Relaxed point defects in Sr3Ba3InScIr2O12 (R32)

Each is one defect in a periodic cell, named by the atoms that it adds and removes. Nearby atoms may have rearranged, and its site needn't be the most stable one. Unless it was free, the lattice is the bulk crystal's, which may come from another functional.

O in place of one Sc atom (Ba9In3Ir6O37Sc2Sr9, charge +1), loosely relaxed in r2SCAN:
66
Lattice="4.9684 -8.6056 0 -4.9684 -8.6056 0 0 0 -11.4535" pbc="T T T"
In 4.938 -8.616 -11.434
O 0.65 -12.869 -11.018
O -1.527 -11.318 -11.015
O 0.901 -10.2 -11.009
Ir 0.007 -5.756 -10.557
O -0.62 -15.74 -9.879
O 3.994 -9.903 -9.872
O -3.389 -8.824 -9.947
Ba 1.824 -8.282 -9.555
Ba -3.09 -6.019 -9.621
Ba 1.318 -2.921 -9.597
Sc 0.028 -11.455 -9.526
O -0.654 -7.238 -9.195
O 1.598 -5.588 -9.194
O -0.936 -4.442 -9.192
Ir -4.891 -8.603 -8.548
O 0.923 -12.748 -8.056
O -1.535 -11.577 -8.067
O 0.742 -10.055 -8.032
Sr -1.367 -14.206 -7.654
Sr 3.15 -11.271 -7.608
Sr -1.782 -8.905 -7.619
O -3.764 -7.374 -7.551
In -0.048 -5.764 -7.648
O 0.584 -1.528 -7.472
O 3.51 -8.217 -7.309
Ir 0.021 -11.474 -6.713
O 3.851 -7.457 -6.086
O -0.925 -7.098 -6.085
O 1.502 -5.816 -6.127
O -0.77 -4.32 -6.07
Ba 1.686 -14.24 -5.744
Ba 1.427 -8.616 -5.679
Ba 1.744 -3.06 -5.719
O -0.706 -12.916 -5.365
O 1.602 -11.368 -5.357
O -0.9 -10.166 -5.368
Ir -0.041 -5.756 -4.748
O -3.997 -9.958 -4.008
Sr 3.197 -6.125 -3.982
O 0.7 -15.833 -3.923
O 3.384 -8.952 -3.903
Sr -1.859 -8.385 -3.856
In -0.006 -11.498 -3.815
Sr -1.333 -2.915 -3.844
O 0.669 -7.17 -3.436
O -1.578 -5.663 -3.4
O 0.86 -4.477 -3.415
Ir -0.005 -0.048 -2.867
O -0.924 -12.808 -2.281
O 1.609 -11.644 -2.273
O -0.671 -10.017 -2.278
Sc 0.004 -5.761 -1.95
Ba 1.31 -14.322 -1.858
Ba -3.108 -11.234 -1.898
Ba 1.78 -8.932 -1.853
O -3.392 -8.484 -1.533
O 4.016 -7.319 -1.516
O -0.648 -1.491 -1.509
Ir 0.005 -11.476 -0.911
O -1.524 -5.945 -0.453
O 0.613 -4.337 -0.45
O 0.939 -6.992 -0.43
Sr -1.334 -8.636 -0.005
Sr 3.153 -5.46 -0.038
Sr -1.81 -3.159 -0.001

O in place of one Sc atom (Ba9In3Ir6O37Sc2Sr9, charge -1, atomic moments summing to 1.8 μB), loosely relaxed in r2SCAN:
66
Lattice="4.9684 -8.6056 0 -4.9684 -8.6056 0 0 0 -11.4535" pbc="T T T"
In -0.003 -0.003 -11.44
O 0.646 -12.88 -11.007
O -1.529 -11.318 -11.006
O 0.912 -10.205 -10.996
Ir 0.006 -5.75 -10.557
O -3.348 -8.829 -9.968
O -0.618 -15.727 -9.895
O 3.993 -9.892 -9.875
Ba 1.828 -8.27 -9.556
Ba -3.08 -6.018 -9.626
Ba 1.313 -2.915 -9.598
Sc 0.029 -11.468 -9.516
O -0.655 -7.242 -9.188
O 1.605 -5.578 -9.188
O -0.948 -4.423 -9.182
Ir -4.888 -8.6 -8.558
O 0.931 -12.761 -8.067
O -1.538 -11.591 -8.084
O 0.742 -10.053 -8.04
Sr -1.368 -14.229 -7.654
Sr 3.154 -11.239 -7.589
Sr -1.806 -8.924 -7.611
O -3.774 -7.372 -7.562
In -0.055 -5.749 -7.647
O 0.589 -1.549 -7.479
O 3.465 -8.24 -7.317
Ir 0.02 -11.475 -6.715
O 1.5 -5.811 -6.16
O 3.828 -7.434 -6.099
O -0.943 -7.1 -6.107
O -0.782 -4.305 -6.092
Ba 1.696 -14.227 -5.734
Ba 1.424 -8.607 -5.665
Ba 1.739 -3.072 -5.713
O -0.707 -12.92 -5.356
O -0.912 -10.16 -5.358
O 1.602 -11.361 -5.338
Ir -0.046 -5.756 -4.749
O -3.975 -9.973 -4.033
Sr 3.224 -6.191 -4.002
O 0.714 -15.806 -3.931
O 3.345 -8.998 -3.897
Sr -1.892 -8.375 -3.853
In -0.004 -11.491 -3.815
Sr -1.313 -2.896 -3.842
O 0.671 -7.18 -3.414
O -1.587 -5.654 -3.375
O 0.859 -4.472 -3.406
Ir -0.003 -0.052 -2.858
O -0.928 -12.803 -2.284
O 1.619 -11.649 -2.275
O -0.667 -10.01 -2.287
Sc 0.002 -5.765 -1.965
Ba 1.305 -14.329 -1.864
Ba -3.115 -11.216 -1.905
Ba 1.799 -8.937 -1.848
O -3.356 -8.465 -1.512
O 4.003 -7.308 -1.483
O -0.639 -1.509 -1.468
Ir 0.008 -11.476 -0.907
O -1.528 -5.942 -0.46
O 0.62 -4.336 -0.457
O 0.934 -6.999 -0.431
Sr -1.317 -8.632 -0.016
Sr 3.146 -5.457 -0.043
Sr -1.81 -3.165 -0.001

O in place of one Sc atom (Ba9In3Ir6O37Sc2Sr9, charge -3, atomic moments summing to 1.9 μB), loosely relaxed in r2SCAN:
66
Lattice="4.9684 -8.6056 0 -4.9684 -8.6056 0 0 0 -11.4535" pbc="T T T"
In 0.004 -0.019 -11.451
Sr -1.31 -8.641 -11.45
Sr 3.154 -5.464 -11.448
O 0.639 -12.913 -10.996
O -1.509 -11.33 -10.99
O 0.952 -10.247 -10.99
Ir -0.008 -5.771 -10.564
O -0.655 -15.738 -9.958
O 4.034 -9.981 -9.994
O -3.31 -8.834 -9.984
Ba 1.811 -8.304 -9.595
Ba -3.128 -6.065 -9.588
Ba 1.332 -2.934 -9.582
Sc 0.025 -11.491 -9.48
O -0.684 -7.247 -9.194
O 1.587 -5.606 -9.21
O -0.969 -4.442 -9.208
Ir 0.045 -0.093 -8.607
O -1.533 -11.618 -8.056
O 0.68 -10.048 -8.09
O 0.919 -12.769 -8.038
In -0.113 -5.74 -7.656
Sr -1.363 -14.383 -7.646
Sr 3.17 -11.21 -7.567
Sr -1.805 -8.941 -7.583
O 3.373 -8.68 -7.597
O -3.819 -7.471 -7.55
O 0.674 -1.64 -7.457
Ir 0.029 -11.427 -6.692
O 1.432 -5.771 -6.221
O -1.001 -7.053 -6.107
O -0.81 -4.291 -6.067
Ba 1.49 -14.31 -5.727
Ba 1.708 -8.447 -5.729
O 3.952 -6.846 -5.727
Ba 1.777 -3.085 -5.724
O -0.859 -10.056 -5.386
O 1.629 -11.263 -5.342
O -0.691 -12.737 -5.233
Ir -0.061 -5.742 -4.761
O -3.89 -10.007 -3.994
O 3.406 -9.038 -3.902
Sr -1.818 -8.353 -3.883
O -4.116 -7.261 -3.855
Sr -1.299 -2.909 -3.873
In 0.047 -11.383 -3.796
Sr 3.197 -6.015 -3.809
O 0.662 -7.18 -3.415
O -1.581 -5.624 -3.361
O 0.877 -4.48 -3.396
Ir -4.917 -8.691 -2.843
O 1.641 -11.643 -2.261
O -0.916 -12.786 -2.241
O -0.642 -9.988 -2.243
Sc -0.004 -5.772 -1.972
Ba 1.314 -14.331 -1.853
Ba -3.099 -11.222 -1.87
Ba 1.838 -8.936 -1.865
O -3.32 -8.483 -1.453
O 4.013 -7.305 -1.49
O -0.639 -1.554 -1.469
Ir 0.028 -11.487 -0.888
O 0.914 -7.017 -0.456
O -1.546 -5.942 -0.461
O 0.634 -4.365 -0.461
Sr -1.805 -3.191 -0.005

O in place of one Sc atom (Ba9In3Ir6O37Sc2Sr9, charge -5), loosely relaxed in r2SCAN:
66
Lattice="4.9684 -8.6056 0 -4.9684 -8.6056 0 0 0 -11.4535" pbc="T T T"
Sr -1.271 -8.638 -11.443
Sr 3.16 -5.481 -11.445
O 0.613 -12.923 -10.987
O -1.521 -11.335 -10.988
O 0.949 -10.26 -10.985
Ir 0.005 -5.767 -10.572
O -0.642 -15.767 -10.008
O 3.999 -10.035 -10.025
O -3.235 -8.842 -10.004
Ba 1.831 -8.325 -9.604
Ba -3.143 -6.093 -9.592
Ba 1.317 -2.923 -9.569
Sc 0.004 -11.493 -9.47
O -0.678 -7.236 -9.2
O 1.604 -5.61 -9.234
O -0.972 -4.448 -9.215
Ir 0.048 -0.116 -8.657
O 0.94 -12.736 -8.05
O -1.55 -11.661 -8.053
O 0.591 -10.024 -8.116
Sr -1.331 -14.484 -7.675
In -0.155 -5.737 -7.662
Sr 3.177 -11.175 -7.575
Sr -1.879 -8.918 -7.574
O 3.277 -8.734 -7.632
O -3.794 -7.402 -7.555
O 0.692 -1.641 -7.451
Ir 0.013 -11.414 -6.695
O 1.381 -5.759 -6.272
O -1.028 -7.033 -6.087
O -0.825 -4.269 -6.053
Ba 1.46 -14.32 -5.724
Ba 1.746 -8.414 -5.725
O 3.873 -6.776 -5.72
Ba 1.789 -3.11 -5.724
O 1.621 -11.225 -5.358
O -0.889 -10.048 -5.395
O -0.667 -12.707 -5.199
Ir -0.063 -5.722 -4.759
O -3.884 -10.017 -3.998
O 3.339 -9.053 -3.889
Sr -1.855 -8.341 -3.868
Sr -1.287 -2.848 -3.867
In 0.061 -11.352 -3.795
O -4.033 -7.202 -3.829
Sr 3.271 -6.088 -3.756
O 0.649 -7.17 -3.402
O 0.913 -4.475 -3.401
O -1.557 -5.556 -3.335
Ir -4.897 -8.707 -2.799
O 1.629 -11.651 -2.254
O -0.918 -12.786 -2.228
O -0.629 -9.988 -2.238
Sc 0.014 -5.752 -1.981
Ba -3.102 -11.203 -1.877
Ba 1.869 -8.941 -1.864
Ba 1.32 -14.359 -1.847
O -0.668 -1.636 -1.458
O -3.235 -8.47 -1.438
O 4.026 -7.322 -1.446
Ir 0.02 -11.495 -0.881
O 0.926 -7.007 -0.465
O -1.532 -5.928 -0.467
O 0.664 -4.364 -0.461
Sr -1.826 -3.218 -0.004
In 0.043 -0.079 -0.006

O in place of one Sc atom (Ba9In3Ir6O37Sc2Sr9, charge -2, atomic moments summing to 2.8 μB), loosely relaxed in r2SCAN:
66
Lattice="4.9684 -8.6056 0 -4.9684 -8.6056 0 0 0 -11.4535" pbc="T T T"
Sr -1.316 -8.639 -11.451
Sr 3.156 -5.468 -11.451
In 0.003 -0.034 -11.451
O 0.631 -12.917 -10.996
O -1.514 -11.33 -10.99
O 0.945 -10.246 -10.99
Ir -0.004 -5.771 -10.565
O 4.034 -9.976 -9.98
O -3.327 -8.83 -9.969
O -0.643 -15.767 -9.933
Ba 1.799 -8.303 -9.595
Ba -3.114 -6.051 -9.59
Ba 1.333 -2.946 -9.587
Sc 0.021 -11.489 -9.484
O -0.68 -7.246 -9.196
O 1.594 -5.609 -9.209
O -0.965 -4.442 -9.207
Ir 0.047 -0.098 -8.598
O -1.538 -11.602 -8.051
O 0.689 -10.048 -8.083
O 0.915 -12.768 -8.035
In -0.101 -5.737 -7.657
Sr -1.37 -14.347 -7.635
Sr 3.14 -11.236 -7.57
Sr -1.763 -8.932 -7.584
O 3.393 -8.675 -7.598
O -3.819 -7.482 -7.563
O 0.659 -1.621 -7.471
Ir 0.025 -11.427 -6.69
O 1.446 -5.766 -6.209
O -0.987 -7.051 -6.107
O -0.803 -4.29 -6.068
Ba 1.503 -14.304 -5.729
Ba 1.693 -8.454 -5.726
O 3.965 -6.868 -5.731
Ba 1.771 -3.073 -5.725
O -0.862 -10.059 -5.381
O 1.625 -11.272 -5.342
O -0.701 -12.746 -5.244
Ir -0.055 -5.737 -4.762
O -3.896 -9.981 -3.98
O 3.419 -9.029 -3.886
Sr -1.786 -8.339 -3.88
O -4.126 -7.271 -3.854
Sr -1.324 -2.936 -3.87
In 0.041 -11.392 -3.795
Sr 3.178 -5.997 -3.82
O 0.669 -7.175 -3.42
O -1.58 -5.626 -3.368
O 0.871 -4.468 -3.399
Ir 0.053 -0.09 -2.851
O 1.636 -11.645 -2.26
O -0.919 -12.792 -2.243
O -0.649 -9.991 -2.243
Sc -0.001 -5.768 -1.968
Ba 1.32 -14.321 -1.855
Ba -3.095 -11.229 -1.861
Ba 1.815 -8.942 -1.864
O -3.335 -8.484 -1.469
O 4.031 -7.33 -1.512
O -0.644 -1.545 -1.484
Ir 0.023 -11.49 -0.887
O 0.921 -7.015 -0.458
O -1.543 -5.943 -0.461
O 0.635 -4.363 -0.461
Sr -1.806 -3.19 -0.007

O in place of one Sc atom (Ba9In3Ir6O37Sc2Sr9, charge -4, atomic moments summing to 0.9 μB), loosely relaxed in r2SCAN:
66
Lattice="4.9684 -8.6056 0 -4.9684 -8.6056 0 0 0 -11.4535" pbc="T T T"
Sr -1.295 -8.641 -11.447
Sr 3.16 -5.476 -11.448
O 0.626 -12.92 -10.992
O -1.514 -11.335 -10.99
O 0.951 -10.255 -10.988
Ir 0 -5.771 -10.567
O -0.649 -15.758 -9.984
O 4.019 -10.011 -10.009
O -3.272 -8.835 -9.991
Ba 1.822 -8.318 -9.598
Ba -3.136 -6.082 -9.593
Ba 1.324 -2.926 -9.58
Sc 0.014 -11.492 -9.475
O -0.682 -7.242 -9.196
O 1.596 -5.609 -9.222
O -0.97 -4.445 -9.212
Ir 0.047 -0.106 -8.631
O -1.543 -11.644 -8.055
O 0.626 -10.034 -8.104
O 0.933 -12.75 -8.045
Sr -1.344 -14.435 -7.682
In -0.13 -5.739 -7.658
Sr 3.174 -11.192 -7.568
Sr -1.851 -8.93 -7.577
O 3.326 -8.708 -7.61
O -3.829 -7.429 -7.546
O 0.688 -1.643 -7.455
Ir 0.018 -11.422 -6.692
O 1.41 -5.77 -6.247
O -1.021 -7.04 -6.097
O -0.813 -4.279 -6.061
Ba 1.475 -14.313 -5.716
Ba 1.721 -8.433 -5.733
O 3.898 -6.792 -5.731
Ba 1.783 -3.102 -5.724
O -0.881 -10.055 -5.389
O 1.624 -11.239 -5.35
O -0.679 -12.726 -5.215
Ir -0.059 -5.732 -4.761
O -3.891 -10.018 -3.995
O 3.372 -9.022 -3.907
Sr -1.845 -8.347 -3.871
Sr -1.287 -2.864 -3.871
In 0.054 -11.37 -3.795
O -4.074 -7.225 -3.844
Sr 3.247 -6.066 -3.765
O 0.654 -7.177 -3.408
O 0.903 -4.481 -3.398
O -1.563 -5.581 -3.346
Ir -4.906 -8.701 -2.82
O 1.636 -11.646 -2.258
O -0.918 -12.787 -2.235
O -0.634 -9.988 -2.239
Sc 0.007 -5.763 -1.977
Ba 1.321 -14.348 -1.853
Ba -3.103 -11.208 -1.869
Ba 1.859 -8.941 -1.865
O 4.023 -7.315 -1.464
O -0.655 -1.597 -1.464
O -3.275 -8.477 -1.445
Ir 0.025 -11.492 -0.886
O 0.921 -7.016 -0.46
O -1.537 -5.934 -0.463
O 0.654 -4.367 -0.461
Sr -1.812 -3.202 -0.006
In 0.027 -0.055 -0.004

O in place of one Ir atom (Ba9In3Ir5O37Sc3Sr9, charge -3), loosely relaxed in r2SCAN:
66
Lattice="4.9684 -8.6056 0 -4.9684 -8.6056 0 0 0 -11.4535" pbc="T T T"
In 0 -0.001 -11.24
O -1.533 -11.41 -11.059
O 0.856 -10.135 -11.065
O 0.755 -12.849 -11.049
Ir 0.026 -5.744 -10.532
O 3.881 -10.085 -10.08
O -3.145 -8.814 -10.11
O -0.719 -15.516 -10.033
Sc 0.043 -11.44 -9.61
Ba 1.99 -8.279 -9.491
Ba -3.161 -6.188 -9.528
Ba 1.251 -2.747 -9.54
O -0.582 -7.228 -9.163
O 1.605 -5.512 -9.165
O -0.952 -4.492 -9.163
O 0.959 -12.728 -8.126
O -1.51 -11.615 -8.147
O 0.668 -10.042 -8.114
Sr -1.256 -14.136 -7.871
Sr 3.209 -11.261 -7.738
Sr -1.907 -8.935 -7.748
In 0.015 -5.757 -7.621
O 3.383 -8.976 -7.185
O 0.803 -1.601 -7.171
O -3.715 -7.405 -7.139
Ir 0.03 -11.469 -6.77
O 3.327 -7.572 -6.755
O -0.895 -7.06 -6.073
O 1.556 -5.817 -6.068
O -0.699 -4.27 -6.083
Sc -4.825 -8.648 -6.036
Ba -3.099 -11.819 -5.657
Ba 1.258 -8.636 -5.684
Ba -3.117 -5.441 -5.706
O -0.622 -12.969 -5.411
O 1.604 -11.313 -5.37
O -0.939 -10.194 -5.369
Ir -0.019 -5.719 -4.704
O 0.626 -15.784 -4.257
O -4.007 -9.829 -4.282
O 3.39 -8.852 -4.19
Sr 3.253 -6.211 -4.059
In 0.014 -11.502 -3.854
Sr -1.907 -8.317 -3.874
Sr -1.288 -2.764 -3.897
O 0.716 -7.132 -3.372
O -1.585 -5.689 -3.347
O 0.787 -4.376 -3.345
Ir -4.948 -8.62 -2.894
O -0.654 -10.008 -2.351
O -0.92 -12.812 -2.349
O 1.638 -11.63 -2.339
Ba 1.277 -14.398 -1.874
Ba -3.141 -11.115 -1.874
Ba 1.906 -8.92 -1.88
Sc 0.007 -5.738 -1.918
O -3.321 -8.426 -1.574
O 4.059 -7.36 -1.486
O -0.61 -1.482 -1.53
Ir 0.024 -11.475 -0.964
O 0.987 -6.971 -0.443
O -1.526 -5.958 -0.439
O 0.614 -4.298 -0.443
Sr -1.262 -8.584 -0.081
Sr 3.12 -5.428 -0.1
Sr -1.8 -3.214 -0.087

O in place of one Ir atom (Ba9In3Ir5O37Sc3Sr9, charge -5), loosely relaxed in r2SCAN:
66
Lattice="4.9684 -8.6056 0 -4.9684 -8.6056 0 0 0 -11.4535" pbc="T T T"
In 0.044 -0.126 -11.273
O 1.008 -12.736 -11.001
O -1.563 -11.481 -11.014
O 0.776 -10.126 -11
Ir -0.009 -5.795 -10.484
O -0.516 -14.333 -9.961
O 3.887 -10.06 -10.037
O -3.186 -8.862 -10.036
O 4.099 -7.191 -9.862
Sc 0.022 -11.576 -9.544
Ba 1.845 -8.377 -9.46
Ba -3.1 -6.156 -9.457
Ba 1.278 -2.832 -9.482
O -0.622 -7.257 -9.104
O 1.554 -5.609 -9.105
O -0.933 -4.502 -9.111
O -1.571 -11.705 -8.076
O 0.618 -10.079 -8.093
O 1.049 -12.742 -8.048
Sr -1.317 -14.501 -7.658
Sr 3.242 -11.116 -7.709
Sr -1.978 -8.919 -7.7
In 0.005 -5.778 -7.565
O 3.293 -8.372 -7.092
O -3.869 -7.361 -7.104
O 0.593 -1.631 -7.128
Ir 0.014 -11.508 -6.768
O -0.952 -7.053 -6.056
O 1.584 -5.958 -6.028
O -0.629 -4.313 -6.042
Sc -0.003 -0.045 -6.025
Ba 1.811 -14 -5.651
Ba -3.074 -11.839 -5.656
O 1.866 -11.283 -5.676
O -1.136 -10.025 -5.667
Ba 1.247 -8.7 -5.652
O -0.727 -13.202 -5.63
Ir -0.008 -5.781 -4.677
O 0.585 -15.778 -4.19
O -4.034 -9.864 -4.223
O 3.404 -8.836 -4.185
Sr -1.914 -8.395 -3.881
Sr 3.247 -6.113 -3.919
Sr -1.338 -2.8 -3.886
In 0.013 -11.498 -3.795
O 0.665 -7.203 -3.322
O -1.586 -5.668 -3.327
O 0.88 -4.491 -3.318
Ir 0.001 -0.029 -2.849
O -1.013 -12.999 -2.084
O 1.835 -11.658 -2.063
O -0.796 -9.882 -2.07
Ba -3.104 -11.169 -1.88
Ba 1.859 -9.004 -1.857
Sc -0.037 -5.797 -1.905
Ba 1.25 -14.371 -1.816
O -3.383 -8.443 -1.492
O -0.575 -1.535 -1.513
O 4.026 -7.424 -1.384
Ir 0.037 -11.497 -0.878
O 0.894 -7.052 -0.414
O -1.547 -6.001 -0.407
O 0.59 -4.358 -0.416
Sr 2.899 -5.504 -0.161
Sr -1.296 -8.616 -0.012
Sr -1.72 -3.24 -0.03

O in place of one In atom (Ba9In2Ir6O37Sc3Sr9, charge -1, atomic moments summing to 1.9 μB), loosely relaxed in r2SCAN:
66
Lattice="4.9684 -8.6056 0 -4.9684 -8.6056 0 0 0 -11.4535" pbc="T T T"
O 0.633 -12.917 -11.048
O -1.548 -11.363 -11.018
O 0.929 -10.22 -11.036
O -3.488 -8.806 -10.929
Ir -0.026 -5.745 -10.552
O -0.763 -15.601 -9.596
Sc -0.011 -11.481 -9.575
O 3.88 -10.04 -9.599
Ba 1.858 -8.29 -9.582
Ba -3.186 -6.119 -9.634
Ba 1.242 -2.86 -9.614
O -3.407 -8.817 -9.464
O -0.674 -7.251 -9.196
O 1.554 -5.533 -9.159
O -1.013 -4.482 -9.181
Ir 4.847 -8.604 -8.477
O 0.887 -12.751 -8.099
O -1.589 -11.603 -8.089
O 0.611 -10.032 -8.081
In -0.031 -5.747 -7.66
Sr -1.373 -14.251 -7.628
Sr 3.071 -11.267 -7.634
Sr -1.703 -8.926 -7.611
O 3.333 -8.395 -7.187
O -4.103 -7.33 -7.19
O 0.508 -1.468 -7.182
Ir -0.023 -11.472 -6.74
O -0.956 -7.05 -6.115
O 1.579 -5.899 -6.114
O -0.684 -4.282 -6.115
Ba 1.804 -14.033 -5.732
Ba 1.294 -8.601 -5.692
Sc 4.95 -8.599 -5.732
Ba 1.797 -3.17 -5.726
O -0.687 -12.937 -5.365
O 1.58 -11.313 -5.364
O -0.96 -10.16 -5.38
Ir -0.013 -5.733 -4.741
O 0.596 -15.766 -4.264
O -4.064 -9.854 -4.269
O 3.419 -8.763 -4.232
Sr -1.761 -8.292 -3.891
In -0.018 -11.478 -3.823
Sr 3.108 -5.979 -3.806
Sr -1.342 -2.913 -3.816
O 0.622 -7.163 -3.379
O -1.572 -5.555 -3.394
O 0.909 -4.451 -3.392
Ir -0.001 -17.198 -2.9
O -0.981 -12.75 -2.304
O 1.586 -11.664 -2.316
O -0.629 -9.992 -2.316
O -3.211 -8.403 -1.988
Ba 1.265 -14.402 -1.883
Ba 1.9 -8.911 -1.886
Sc -0.005 -5.71 -1.921
Ba -3.188 -11.063 -1.827
O 3.924 -7.194 -1.789
O -0.745 -1.575 -1.805
Ir -0.002 -11.486 -0.936
O 0.965 -6.957 -0.455
O -1.547 -5.964 -0.472
O 0.554 -4.276 -0.43
Sr -1.217 -8.577 -0.197
Sr 3.184 -11.633 -0.002
Sr 3.203 -5.563 -0.005

O in place of one In atom (Ba9In2Ir6O37Sc3Sr9, charge -3), loosely relaxed in r2SCAN:
66
Lattice="4.9684 -8.6056 0 -4.9684 -8.6056 0 0 0 -11.4535" pbc="T T T"
Sr -1.847 -13.924 -11.196
O 0.585 -12.91 -10.994
O -1.535 -11.236 -11.008
O 0.978 -10.256 -11.035
Ir -0.026 -5.747 -10.505
O 3.894 -10.08 -9.666
O -3.167 -8.793 -9.679
Ba 1.994 -8.276 -9.658
Ba -3.215 -6.142 -9.6
Ba 1.23 -2.74 -9.606
O -0.744 -15.49 -9.522
Sc 0.031 -11.455 -9.546
O -0.621 -7.227 -9.137
O 1.569 -5.522 -9.116
O -0.973 -4.466 -9.125
Ir -4.964 -8.608 -8.534
O 0.947 -12.741 -8.076
O -1.546 -11.654 -8.099
O 0.656 -10.037 -8.072
Sr -1.788 -8.897 -7.655
Sr -1.332 -14.328 -7.56
Sr 3.136 -11.211 -7.637
In -0.011 -5.755 -7.623
O 3.401 -8.43 -7.181
O -3.991 -7.36 -7.182
O 0.635 -1.5 -7.221
Ir 0.009 -11.487 -6.731
O -0.936 -7.068 -6.086
O 1.603 -5.929 -6.068
O -0.664 -4.296 -6.078
Ba 1.84 -3.205 -5.777
Sc 0.022 -0.051 -5.756
Ba 1.318 -8.636 -5.721
Ba -3.132 -5.455 -5.703
O -0.655 -12.964 -5.357
O 1.596 -11.339 -5.351
O -0.934 -10.196 -5.356
Ir -0.002 -5.769 -4.705
O 0.659 -15.834 -4.291
O -3.939 -9.959 -4.31
O 3.432 -8.939 -4.303
Sr 3.059 -5.942 -3.861
In 0.008 -11.5 -3.808
Sr -1.788 -8.345 -3.825
Sr -1.338 -2.94 -3.816
O 0.667 -7.19 -3.359
O 0.934 -4.504 -3.363
O -1.565 -5.619 -3.348
Ir 0.056 -0.123 -2.989
O -0.982 -12.787 -2.294
O 1.587 -11.739 -2.292
O -0.586 -10.019 -2.316
O 3.925 -7.29 -2.06
Ba -3.177 -11.112 -1.856
Sc -0.018 -5.761 -1.87
Ba 1.205 -14.497 -1.797
Ba 1.936 -8.956 -1.823
O -3.141 -8.462 -1.817
O -0.715 -1.729 -1.812
Ir 0.005 -11.493 -0.924
O 4.015 -7.322 -0.571
O 0.824 -7.04 -0.433
O -1.581 -5.896 -0.403
O 0.617 -4.318 -0.41
Sr -1.449 -8.608 -0.001
Sr -1.753 -3.082 -0.008

O in place of one In atom (Ba9In2Ir6O37Sc3Sr9, charge -5), loosely relaxed in r2SCAN:
66
Lattice="4.9684 -8.6056 0 -4.9684 -8.6056 0 0 0 -11.4535" pbc="T T T"
Sr -1.25 -2.667 -11.452
O 0.93 -1.609 -11.452
O 0.573 -12.985 -11.046
O -1.449 -11.346 -10.952
O 1.128 -10.34 -11.037
Ir 0.009 -5.784 -10.531
O -0.729 -15.501 -9.67
Sc 0.087 -11.483 -9.606
Ba 1.903 -8.277 -9.626
Ba -3.143 -6.07 -9.58
O 3.836 -9.979 -9.472
Ba 1.289 -2.765 -9.452
O -3.155 -8.65 -9.382
O 1.602 -5.523 -9.162
O -0.583 -7.202 -9.081
O -0.961 -4.465 -9.145
Ir -0.043 -17.118 -8.46
O 0.962 -12.708 -8.061
O -1.513 -11.629 -8.054
O 0.645 -10.016 -8.081
Sr -1.335 -14.299 -7.653
Sr 3.107 -11.181 -7.611
Sr -1.714 -8.875 -7.6
In 0.011 -5.703 -7.643
O 3.3 -8.304 -7.18
O -4.09 -7.194 -7.143
O 0.548 -1.386 -7.118
Ir 0.014 -11.444 -6.727
O -0.986 -7.015 -6.112
O 1.582 -5.86 -6.095
O -0.662 -4.241 -6.095
Ba 1.818 -13.982 -5.709
Ba 1.267 -8.567 -5.742
Sc 4.911 -8.505 -5.728
Ba 1.805 -3.13 -5.73
O -0.683 -12.905 -5.362
O -0.964 -10.152 -5.358
O 1.601 -11.258 -5.344
Ir -0.03 -5.733 -4.729
O 0.573 -15.617 -4.274
O -4.049 -9.781 -4.334
O 3.31 -8.673 -4.309
Sr -1.389 -2.938 -3.862
In -0.039 -11.465 -3.812
Sr -1.801 -8.278 -3.833
Sr 3.118 -5.992 -3.805
O 0.591 -7.186 -3.395
O -1.582 -5.567 -3.375
O 0.891 -4.502 -3.4
Ir 4.911 -8.522 -2.993
O 1.558 -11.7 -2.382
O -0.987 -12.751 -2.293
O -0.618 -10.001 -2.305
O -0.866 -1.592 -2.065
Ba -3.213 -11.096 -2.001
O -3.213 -8.308 -1.98
Ba 1.86 -8.919 -1.874
Ba 1.256 -14.391 -1.827
O 3.856 -7.112 -1.787
Sc -0.032 -5.813 -1.85
Ir 0.042 -11.503 -0.925
O 0.626 -4.417 -0.502
O 1.021 -6.988 -0.41
O -1.543 -6.135 -0.418
Sr -1.784 -14.118 0
Sr -2.033 -8.86 0

O in place of one In atom (Ba9In2Ir6O37Sc3Sr9, charge -2, atomic moments summing to 0.9 μB), loosely relaxed in r2SCAN:
66
Lattice="4.9684 -8.6056 0 -4.9684 -8.6056 0 0 0 -11.4535" pbc="T T T"
Sr 3.18 -11.641 -11.432
Sr 3.2 -5.552 -11.436
O 0.641 -12.916 -11.054
O -1.543 -11.387 -11.017
O 0.915 -10.22 -11.039
O -3.435 -8.837 -10.934
Ir -0.025 -5.742 -10.544
O -0.786 -15.566 -9.65
Sc -0.011 -11.489 -9.572
O 3.838 -10.071 -9.637
Ba 1.888 -8.291 -9.571
Ba -3.22 -6.18 -9.641
Ba 1.219 -2.799 -9.611
O -3.31 -8.834 -9.456
O -0.657 -7.244 -9.181
O -1.024 -4.493 -9.171
O 1.543 -5.515 -9.148
Ir 4.852 -8.607 -8.475
O 0.89 -12.754 -8.099
O -1.588 -11.618 -8.087
O 0.601 -10.035 -8.08
In -0.034 -5.738 -7.656
Sr -1.365 -14.306 -7.646
Sr 3.093 -11.224 -7.643
Sr -1.722 -8.923 -7.616
O -4.089 -7.32 -7.182
O 0.518 -1.485 -7.166
O 3.299 -8.382 -7.149
Ir -0.025 -11.477 -6.742
O -0.956 -7.044 -6.105
O 1.573 -5.891 -6.103
O -0.687 -4.277 -6.104
Sc 4.935 -8.593 -5.77
Ba 1.804 -14.027 -5.747
Ba 1.287 -8.602 -5.691
Ba 1.797 -3.169 -5.736
O -0.687 -12.941 -5.365
O 1.578 -11.31 -5.362
O -0.969 -10.165 -5.382
Ir -0.015 -5.727 -4.732
O 0.588 -15.759 -4.273
O -4.069 -9.841 -4.266
O 3.414 -8.773 -4.22
Sr -1.766 -8.291 -3.905
In -0.023 -11.478 -3.828
Sr 3.107 -5.972 -3.823
Sr -1.345 -2.907 -3.819
O 0.626 -7.158 -3.368
O -1.574 -5.55 -3.385
O 0.908 -4.442 -3.385
Ir 0.001 -17.193 -2.908
O -0.984 -12.752 -2.313
O 1.58 -11.664 -2.327
O -0.629 -9.99 -2.324
O -3.193 -8.397 -2.001
Ba 1.267 -14.398 -1.879
Ba 1.906 -8.919 -1.871
Sc -0.002 -5.704 -1.911
Ba -3.191 -11.052 -1.801
O 3.925 -7.19 -1.814
O -0.746 -1.604 -1.806
Ir -0.004 -11.489 -0.942
O 0.973 -6.951 -0.452
O -1.546 -5.965 -0.472
O 0.556 -4.275 -0.426
Sr -1.211 -8.574 -0.189
